Relaxed surfaces of PtTiSi (F-43m)

Miller indices refer to the conventional cell with roughly a = 5.8 Å. A slab's termination, or an adsorbate's site, needn't be the most stable one. Unless it was free, the lattice is the bulk crystal's, which may come from another functional.

A (111) slab (5 Pt, 5 Si and 5 Ti atoms), relaxed in r2SCAN+rVV10 with the first 7 atoms held:
15
Lattice="4.1396 0 0 -2.0698 3.585 0 0 0 29.9099" pbc="T T F"
Pt 2.07 1.195 11.575
Si 0 0 12.42
Ti 2.07 1.195 14.11
Pt 0 0 14.955
Si 0 2.39 15.8
Ti 0 0 17.49
Pt 0 2.39 18.335
Ti 0 0 7.454
Pt 0 2.39 8.201
Si 2.07 1.195 9.008
Ti 0 2.39 10.738
Si 2.07 1.195 19.154
Ti 0 2.39 20.898
Pt 2.07 1.195 21.667
Si 0 0 22.222

A (100) slab (10 Pt, 10 Si and 10 Ti atoms), relaxed in r2SCAN+rVV10:
30
Lattice="5.8543 0 0 0 5.8543 0 0 0 29.3358" pbc="T T F"
Pt 4.391 1.464 7.702
Si 2.908 2.947 8.831
Ti 0.194 3.121 8.784
Ti 2.733 5.661 8.784
Si 0.02 5.835 8.831
Pt 1.464 1.464 10.303
Pt 4.391 4.391 10.302
Si 0.005 2.932 11.733
Ti 2.923 2.931 11.745
Ti 0.004 5.85 11.745
Si 2.922 5.849 11.733
Pt 4.391 1.464 13.195
Pt 1.464 4.391 13.209
Ti 2.932 0 14.668
Si 5.854 0 14.668
Si 2.928 2.927 14.668
Ti 5.85 2.927 14.668
Pt 1.464 1.464 16.127
Pt 4.391 4.391 16.141
Ti 0.004 0.004 17.59
Si 2.922 0.005 17.603
Si 0.005 2.922 17.603
Ti 2.923 2.923 17.59
Pt 4.391 1.464 19.034
Pt 1.464 4.391 19.033
Si 0.02 0.019 20.505
Si 2.908 2.908 20.505
Ti 2.733 0.193 20.552
Ti 0.194 2.734 20.552
Pt 4.391 4.391 21.633

A (110) slab (8 Pt, 8 Si and 8 Ti atoms), relaxed in r2SCAN+rVV10:
24
Lattice="4.1396 0 0 0 5.8543 0 0 0 29.1887" pbc="T T F"
Ti 0 0.08 7.311
Si 0 3.068 7.455
Pt 2.07 4.445 7.489
Pt 0 1.412 9.427
Ti 2.07 2.876 9.421
Si 2.07 5.848 9.424
Si 0 2.902 11.498
Pt 2.07 4.368 11.49
Ti 0 5.821 11.489
Pt 0 1.434 13.561
Ti 2.07 2.899 13.558
Si 2.07 5.827 13.561
Si 0 2.9 15.628
Pt 2.07 4.361 15.627
Ti 0 5.826 15.631
Pt 0 1.441 17.699
Ti 2.07 2.894 17.699
Si 2.07 5.83 17.69
Si 0 2.921 19.765
Pt 2.07 4.339 19.762
Ti 0 5.803 19.768
Si 2.07 0.141 21.733
Pt 0 1.518 21.699
Ti 2.07 3.007 21.878

A (331) slab (10 Pt, 10 Si and 10 Ti atoms), relaxed in r2SCAN+rVV10 with the first 12 atoms held:
30
Lattice="4.1396 0 0 2.0698 9.0221 0 0 0 27.4592" pbc="T T F"
Ti 4.14 0.95 11.379
Pt 4.14 8.547 11.715
Si 2.07 7.123 12.051
Ti 2.07 4.274 12.722
Pt 4.14 2.849 13.058
Si 2.07 1.425 13.394
Ti 4.14 7.598 14.065
Pt 2.07 6.173 14.401
Si 4.14 4.748 14.737
Ti 4.14 1.899 15.408
Pt 2.07 0.475 15.744
Si 2.07 8.072 16.08
Ti 2.073 9.001 7.415
Pt 4.142 7.656 7.861
Si 2.071 6.3 8.1
Ti 2.071 3.384 8.635
Pt 4.14 1.92 9
Si 2.07 0.551 9.343
Ti 4.14 6.6 10.086
Pt 2.07 5.179 10.393
Si 4.139 3.766 10.681
Ti 2.068 5.225 16.758
Pt 4.139 3.803 17.061
Si 2.069 2.422 17.379
Ti 4.14 8.538 18.148
Pt 2.067 7.143 18.418
Si 4.137 5.786 18.638
Ti 4.136 3.037 19.437
Pt 2.066 1.541 19.593
Si 4.137 0.301 19.771
